Relaxed structures from a DFT study of As on P's site at the In core of the 90° Shockley partial in InP (F-43m)

They can include metastable forms and reference structures, such as a clean host or a free molecule. Learned potentials proposed many of the starting structures, and made any amorphous part.

The defect in the dipole's cell (AsIn288P287), relaxed in r2SCAN:
576
Lattice="20.4103 -20.5032 0.021 22.9027 20.5032 -0.0398 0 0 16.707" pbc="T T T"
P 11.422 -10.666 0.024
P 21.137 -7.263 0.002
P 28.302 -7.268 0
In 8.952 -6.364 0.016
In 23.546 -6.4 0
In 30.7 -6.434 0.022
P 30.781 -3.866 0.009
P 37.69 -3.928 0
P 8.852 -3.81 0.014
P 23.696 -3.839 -0.004
In 3.963 -2.978 0.006
In 18.931 -2.985 -0.003
P 19.366 -0.452 -0.009
In 1.106 0.428 0.002
In 8.183 0.406 0.034
P 36.876 2.938 -0.007
P 22.074 2.989 -0.011
In 17.377 3.9 -0.006
In 24.49 3.864 -0.013
P 17.441 6.444 0.004
P 24.601 6.419 -0.006
P 31.885 6.361 0.04
In 19.831 7.283 -0.004
In 27.021 7.267 0
In 34.308 7.255 -0.006
P 12.641 9.789 -0.013
P 19.839 9.834 0.004
P 27.056 9.828 -0.006
In 15.033 10.625 0.034
In 22.234 10.695 -0.002
In 29.475 10.687 0.008
P 29.441 13.249 -0.015
P 22.18 13.253 -0.014
In 17.387 14.026 -0.003
In 24.586 14.106 -0.021
In 19.634 17.499 -0.029
P 3.53 -0.441 0.066
In 31.868 3.783 0.114
P 15.002 13.174 0.088
In 14.545 0.593 0.195
In 33.182 -3.088 0.288
P 33.93 -0.616 0.901
In 12.055 0.595 1.461
P 36.003 -0.627 1.742
P 12.755 -3.717 1.927
In 12.674 -6.295 2.029
P 30.053 -0.499 2.006
In 25.39 0.444 1.99
In 40.845 0.452 2.039
P 11.424 3.038 2.012
In 6.753 3.894 2.031
In 13.786 3.94 2.046
In 9.062 7.278 2.029
In 23.222 17.512 2.049
P 22.837 20.058 2.046
P 17.622 -17.503 2.089
In 20.034 -16.647 2.094
P 19.911 -14.093 2.092
P 27.079 -14.062 2.066
In 15.031 -13.263 2.098
In 22.318 -13.241 2.09
P 15.039 -10.685 2.093
P 22.285 -10.685 2.087
P 29.443 -10.682 2.076
In 31.852 -9.902 2.087
In 10.218 -9.759 2.116
In 17.466 -9.822 2.094
In 24.684 -9.823 2.088
P 31.841 -7.363 2.092
P 17.519 -7.256 2.099
P 24.72 -7.268 2.086
P 10.233 -7.174 2.102
In 19.945 -6.404 2.092
In 27.12 -6.426 2.085
P 27.228 -3.867 2.076
P 5.221 -3.815 2.106
P 20.1 -3.843 2.096
In 36.511 -3.141 2.102
In 22.524 -2.968 2.079
In 29.623 -3.041 2.094
In 7.646 -2.913 2.14
In 15.282 -2.926 2.058
P 15.908 -0.44 2.116
P 22.95 -0.428 2.057
In 4.781 0.43 2.13
In 18.28 0.425 2.107
P 4.389 2.976 2.07
P 18.508 2.983 2.082
P 25.711 2.991 2.062
In 35.544 3.724 2.08
In 28.165 3.826 2.072
In 20.9 3.854 2.082
P 35.509 6.32 2.069
P 21.005 6.411 2.085
P 28.245 6.393 2.082
P 13.839 6.475 2.081
In 30.678 7.242 2.132
In 16.243 7.262 2.093
In 23.406 7.279 2.084
P 16.241 9.808 2.115
P 23.439 9.838 2.081
P 30.709 9.823 2.096
In 18.631 10.662 2.093
In 25.849 10.699 2.081
P 18.582 13.215 2.094
P 25.811 13.261 2.071
In 20.968 14.088 2.076
In 28.228 14.129 2.076
P 20.834 16.644 2.057
In 34.221 -6.541 2.222
P 7.235 -0.376 2.252
P 33.035 2.885 2.251
P 34.163 -4.002 2.409
In 32.353 0.417 2.652
P 12.32 -0.418 3.853
In 28.832 0.428 4.038
In 37.081 0.429 3.992
In 11.646 -2.882 4.087
P 26.449 -0.444 4.127
P 39.56 -0.433 4.055
P 14.923 2.973 4.119
P 36.848 2.973 4.149
P 7.873 3.104 4.141
In 39.288 3.841 4.13
In 10.264 3.937 4.11
P 10.254 6.479 4.118
P 24.435 16.65 4.142
In 19.634 17.532 4.131
P 21.225 -17.518 4.181
In 23.627 -16.661 4.183
P 16.276 -14.103 4.18
P 23.504 -14.107 4.179
In 25.899 -13.253 4.172
In 18.697 -13.246 4.179
P 11.425 -10.677 4.193
P 18.677 -10.686 4.177
P 25.851 -10.701 4.174
In 28.248 -9.875 4.17
In 13.838 -9.764 4.171
In 21.091 -9.831 4.176
P 21.14 -7.273 4.174
P 28.247 -7.333 4.175
P 13.863 -7.181 4.151
In 30.659 -6.595 4.187
In 16.313 -6.363 4.182
In 23.545 -6.404 4.171
In 9.032 -6.234 4.194
P 30.641 -4.071 4.167
P 37.7 -3.902 4.203
P 16.433 -3.8 4.189
P 23.687 -3.848 4.166
P 9.066 -3.628 4.199
In 3.937 -2.989 4.184
In 18.9 -2.964 4.178
In 26.092 -2.989 4.161
P 3.535 -0.447 4.174
P 19.365 -0.433 4.234
In 1.132 0.434 4.15
In 14.717 0.4 4.193
In 21.794 0.436 4.176
P 29.359 2.948 4.183
P 22.089 2.988 4.165
In 17.311 3.83 4.162
In 24.506 3.856 4.154
P 17.407 6.39 4.179
P 24.618 6.418 4.164
P 31.881 6.353 4.243
In 34.311 7.24 4.163
In 12.65 7.286 4.168
In 19.801 7.25 4.172
In 27.036 7.282 4.166
P 12.634 9.826 4.173
P 19.825 9.807 4.176
P 27.082 9.851 4.164
In 15.041 10.613 4.208
In 22.22 10.678 4.162
In 29.504 10.735 4.174
P 22.171 13.236 4.162
P 29.51 13.316 4.158
In 17.389 14.044 4.187
In 24.574 14.094 4.157
In 31.851 3.774 4.333
P 15.022 13.153 4.264
In 8.358 0.587 4.38
In 32.926 -3.126 4.489
P 32.254 -0.636 5.129
In 10.844 0.588 5.651
P 30.175 -0.632 5.949
P 36.12 -0.501 6.137
In 40.816 0.435 6.147
In 29.583 -3.127 6.239
In 25.362 0.454 6.244
P 11.43 3.037 6.174
P 25.695 2.996 6.248
In 20.89 3.838 6.249
In 13.82 3.855 6.222
In 28.131 3.856 6.244
P 13.832 6.412 6.238
In 9.064 7.274 6.22
P 23.435 9.827 6.24
P 25.804 13.244 6.242
In 20.965 14.106 6.241
In 28.219 14.107 6.241
P 20.829 16.663 6.222
In 23.221 17.525 6.227
P 22.847 20.075 6.193
P 17.598 -17.516 6.262
In 20.017 -16.661 6.267
P 19.901 -14.103 6.27
P 27.08 -14.067 6.274
In 22.31 -13.252 6.268
In 15.072 -13.22 6.268
P 15.054 -10.654 6.256
P 22.276 -10.693 6.267
P 29.447 -10.682 6.261
In 31.85 -9.88 6.289
In 10.224 -9.763 6.279
In 17.481 -9.813 6.264
In 24.675 -9.831 6.259
P 17.531 -7.254 6.256
P 24.706 -7.277 6.263
P 31.842 -7.339 6.3
P 10.234 -7.177 6.278
In 27.108 -6.453 6.265
In 19.955 -6.404 6.261
In 12.674 -6.297 6.263
P 27.191 -3.899 6.261
P 5.202 -3.843 6.263
P 20.107 -3.849 6.254
P 12.743 -3.713 6.269
In 22.529 -2.978 6.257
In 36.504 -3.049 6.276
In 7.614 -2.919 6.264
In 15.25 -2.911 6.3
P 6.99 -0.432 6.315
P 22.957 -0.44 6.261
In 4.622 0.425 6.297
In 18.122 0.431 6.308
P 4.38 2.982 6.257
P 18.485 2.977 6.255
In 35.637 3.847 6.279
In 6.754 3.886 6.256
P 21 6.4 6.257
P 28.235 6.416 6.262
P 35.557 6.407 6.254
In 16.227 7.243 6.269
In 23.402 7.266 6.25
In 30.666 7.268 6.306
P 16.23 9.793 6.293
P 30.711 9.841 6.265
In 18.619 10.648 6.258
In 25.846 10.686 6.252
P 18.59 13.201 6.264
In 34.233 -6.532 6.368
P 15.661 -0.375 6.416
P 33.218 2.941 6.432
P 34.189 -3.987 6.486
In 33.842 0.465 6.824
P 10.574 -0.435 8.027
In 29.13 0.435 8.192
In 37.358 0.405 8.169
In 25.893 -13.203 8.346
P 25.871 -10.654 8.349
In 28.275 -9.823 8.346
P 13.896 -7.228 8.328
In 16.336 -6.394 8.35
P 16.486 -3.842 8.345
P 23.695 -3.839 8.349
In 18.931 -2.987 8.35
In 26.102 -2.963 8.343
In 11.272 -2.901 8.259
P 19.366 -0.454 8.344
P 39.743 -0.452 8.28
P 26.646 -0.435 8.26
In 21.769 0.438 8.328
P 36.876 2.938 8.346
P 7.931 2.983 8.322
P 22.073 2.986 8.342
P 29.393 2.977 8.311
P 15 3.106 8.334
In 10.292 3.892 8.274
In 17.375 3.899 8.348
In 24.493 3.852 8.333
In 39.291 3.855 8.324
P 10.252 6.44 8.301
P 24.606 6.405 8.337
In 12.654 7.246 8.325
In 19.832 7.28 8.347
In 34.308 7.255 8.347
P 12.644 9.789 8.339
P 19.824 9.832 8.348
P 27.072 9.827 8.337
In 22.206 10.716 8.295
P 22.178 13.269 8.329
P 29.444 13.251 8.338
In 17.389 14.025 8.348
In 24.59 14.107 8.331
P 24.454 16.663 8.314
In 19.636 17.496 8.322
P 21.215 -17.521 8.357
In 23.613 -16.658 8.361
P 16.279 -14.09 8.361
P 23.509 -14.099 8.357
In 18.7 -13.237 8.36
P 11.42 -10.665 8.375
P 18.675 -10.676 8.358
In 13.846 -9.797 8.352
In 21.09 -9.823 8.355
P 21.137 -7.263 8.355
P 28.302 -7.267 8.355
In 8.955 -6.362 8.369
In 23.546 -6.4 8.353
In 30.701 -6.434 8.376
P 30.781 -3.866 8.363
P 37.691 -3.93 8.352
P 8.854 -3.808 8.368
In 3.964 -2.976 8.359
P 3.53 -0.439 8.419
In 1.106 0.428 8.356
In 8.184 0.408 8.387
P 17.44 6.443 8.357
P 31.885 6.362 8.392
In 27.022 7.266 8.354
In 15.038 10.624 8.385
In 29.487 10.688 8.355
P 15.004 13.173 8.441
In 14.544 0.593 8.548
In 31.867 3.783 8.467
In 33.183 -3.088 8.642
P 33.931 -0.616 9.256
In 12.054 0.595 9.815
P 36.004 -0.629 10.096
P 12.755 -3.717 10.281
In 25.39 0.442 10.344
P 17.622 -17.505 10.442
In 20.034 -16.647 10.447
P 19.911 -14.094 10.446
P 27.08 -14.061 10.419
In 22.318 -13.241 10.444
P 15.037 -10.685 10.447
P 22.285 -10.685 10.441
P 29.446 -10.682 10.43
In 31.855 -9.902 10.441
In 17.465 -9.823 10.448
In 24.684 -9.823 10.441
P 31.843 -7.363 10.446
P 24.72 -7.267 10.439
In 19.945 -6.405 10.445
In 27.119 -6.424 10.438
In 12.675 -6.295 10.383
P 27.227 -3.866 10.429
P 20.1 -3.844 10.45
In 22.524 -2.969 10.433
In 29.622 -3.04 10.447
In 15.281 -2.929 10.411
P 30.052 -0.499 10.36
P 22.949 -0.429 10.411
In 40.845 0.45 10.393
P 4.389 2.978 10.423
P 11.424 3.038 10.366
P 18.501 2.975 10.435
P 25.711 2.989 10.416
In 35.544 3.724 10.433
In 20.892 3.841 10.436
In 28.163 3.824 10.426
In 6.754 3.896 10.384
In 13.786 3.94 10.399
P 35.508 6.32 10.422
P 20.993 6.395 10.439
P 28.246 6.392 10.435
P 13.839 6.475 10.434
In 23.405 7.218 10.438
In 9.063 7.279 10.382
In 16.244 7.261 10.446
As 23.439 9.84 10.434
P 30.711 9.825 10.45
In 18.633 10.663 10.447
In 25.908 10.721 10.433
P 18.582 13.215 10.447
P 25.823 13.276 10.426
In 20.968 14.087 10.429
In 28.238 14.141 10.43
P 20.835 16.644 10.411
In 23.224 17.512 10.402
P 22.838 20.058 10.399
In 15.03 -13.264 10.451
In 10.22 -9.759 10.469
P 17.518 -7.257 10.452
P 10.234 -7.173 10.456
P 5.227 -3.806 10.459
In 36.513 -3.142 10.456
In 7.651 -2.907 10.494
P 15.905 -0.443 10.47
In 4.782 0.432 10.484
In 18.277 0.42 10.46
In 30.679 7.244 10.485
P 16.243 9.808 10.468
In 34.223 -6.542 10.576
P 7.237 -0.371 10.606
P 33.034 2.885 10.604
P 34.165 -4.002 10.763
In 32.353 0.417 11.005
P 12.319 -0.417 12.207
In 37.082 0.429 12.345
In 11.647 -2.882 12.441
P 39.561 -0.436 12.409
In 28.831 0.428 12.392
P 21.226 -17.518 12.534
In 23.627 -16.661 12.536
P 16.275 -14.103 12.533
P 23.505 -14.107 12.532
In 25.9 -13.252 12.525
In 18.697 -13.246 12.532
P 11.424 -10.677 12.549
P 18.677 -10.687 12.531
P 25.852 -10.7 12.527
In 28.248 -9.875 12.522
In 13.837 -9.764 12.526
In 21.091 -9.832 12.529
P 21.14 -7.273 12.528
P 28.248 -7.332 12.528
P 13.862 -7.181 12.505
In 30.659 -6.595 12.54
In 16.313 -6.364 12.536
In 23.544 -6.404 12.525
In 9.034 -6.232 12.548
P 30.641 -4.07 12.52
P 16.433 -3.801 12.543
P 23.687 -3.848 12.52
In 3.938 -2.987 12.538
In 18.9 -2.966 12.531
In 26.091 -2.988 12.515
P 3.536 -0.445 12.527
P 26.448 -0.442 12.483
In 1.132 0.434 12.504
In 14.716 0.4 12.547
In 21.794 0.433 12.531
P 29.358 2.948 12.537
P 14.922 2.972 12.473
P 22.089 2.984 12.519
P 36.848 2.972 12.503
P 7.873 3.106 12.495
In 17.31 3.829 12.516
In 24.509 3.844 12.514
In 39.288 3.841 12.484
In 10.265 3.938 12.464
P 17.407 6.388 12.534
P 24.624 6.404 12.528
P 10.255 6.48 12.472
In 19.802 7.248 12.528
In 34.311 7.24 12.517
In 12.652 7.286 12.522
In 27.038 7.282 12.519
P 12.638 9.826 12.527
P 19.811 9.805 12.538
P 27.098 9.851 12.528
In 29.516 10.736 12.535
P 22.168 13.251 12.525
P 29.514 13.318 12.513
In 17.392 14.043 12.543
In 24.576 14.094 12.513
P 24.437 16.65 12.495
In 19.636 17.528 12.487
P 37.702 -3.904 12.558
P 9.068 -3.627 12.553
P 19.364 -0.435 12.588
P 31.881 6.354 12.597
In 15.046 10.612 12.564
In 22.194 10.698 12.573
P 15.024 13.152 12.618
In 8.359 0.589 12.735
In 31.85 3.775 12.686
In 32.926 -3.126 12.842
P 32.254 -0.636 13.482
In 10.844 0.588 14.005
P 30.175 -0.632 14.303
P 36.12 -0.501 14.49
In 40.817 0.434 14.5
P 11.43 3.037 14.529
P 22.847 20.074 14.546
P 17.598 -17.516 14.615
In 20.017 -16.661 14.62
P 19.901 -14.103 14.623
P 27.08 -14.067 14.627
In 22.31 -13.252 14.622
In 15.072 -13.22 14.622
P 15.054 -10.654 14.61
P 22.276 -10.693 14.621
P 29.447 -10.682 14.613
In 31.85 -9.88 14.641
In 10.225 -9.763 14.637
In 17.481 -9.813 14.617
In 24.675 -9.831 14.612
P 17.531 -7.254 14.61
P 24.706 -7.277 14.616
P 10.234 -7.177 14.633
In 27.108 -6.453 14.618
In 19.955 -6.404 14.615
In 12.674 -6.297 14.618
P 27.191 -3.899 14.615
P 5.201 -3.843 14.616
P 20.107 -3.849 14.609
P 12.743 -3.714 14.623
In 29.583 -3.127 14.592
In 22.529 -2.978 14.611
In 36.504 -3.049 14.63
In 7.613 -2.919 14.618
P 22.956 -0.441 14.616
In 25.362 0.454 14.602
P 4.38 2.982 14.611
P 18.485 2.977 14.608
P 25.695 2.996 14.613
In 20.89 3.838 14.602
In 35.637 3.847 14.632
In 6.754 3.886 14.611
In 13.82 3.855 14.576
In 28.131 3.856 14.599
P 13.832 6.412 14.592
P 21 6.399 14.613
P 28.236 6.415 14.617
P 35.557 6.407 14.608
In 16.227 7.243 14.624
In 9.064 7.274 14.574
In 23.402 7.265 14.605
P 23.435 9.826 14.625
P 30.711 9.841 14.629
In 18.62 10.647 14.625
In 25.846 10.685 14.606
P 18.59 13.2 14.622
P 25.803 13.244 14.598
In 20.965 14.105 14.609
In 28.219 14.107 14.593
P 20.829 16.662 14.582
In 23.221 17.525 14.58
P 31.842 -7.339 14.653
In 34.234 -6.532 14.721
In 15.25 -2.911 14.654
P 6.99 -0.432 14.668
In 4.622 0.425 14.651
In 18.122 0.431 14.661
In 30.666 7.268 14.662
P 16.23 9.793 14.654
P 34.189 -3.987 14.839
P 15.661 -0.375 14.77
P 33.218 2.941 14.785
In 33.842 0.465 15.176
P 10.573 -0.435 16.382
In 29.131 0.435 16.546
In 37.357 0.406 16.523
In 11.271 -2.902 16.613
P 26.647 -0.437 16.616
P 39.742 -0.449 16.634
In 10.291 3.892 16.628
P 21.215 -17.521 16.71
In 23.613 -16.659 16.715
P 16.279 -14.09 16.714
P 23.508 -14.099 16.71
In 18.701 -13.237 16.714
In 25.892 -13.203 16.7
P 18.675 -10.676 16.711
P 25.87 -10.654 16.702
In 13.847 -9.797 16.706
In 21.09 -9.823 16.709
In 28.274 -9.823 16.698
P 13.896 -7.228 16.682
In 16.337 -6.394 16.703
P 16.486 -3.841 16.699
In 26.103 -2.964 16.697
In 21.769 0.44 16.683
P 7.931 2.981 16.676
P 29.394 2.976 16.666
P 15.002 3.106 16.688
In 39.291 3.855 16.677
P 10.252 6.439 16.655
In 12.653 7.246 16.679
P 24.453 16.662 16.668
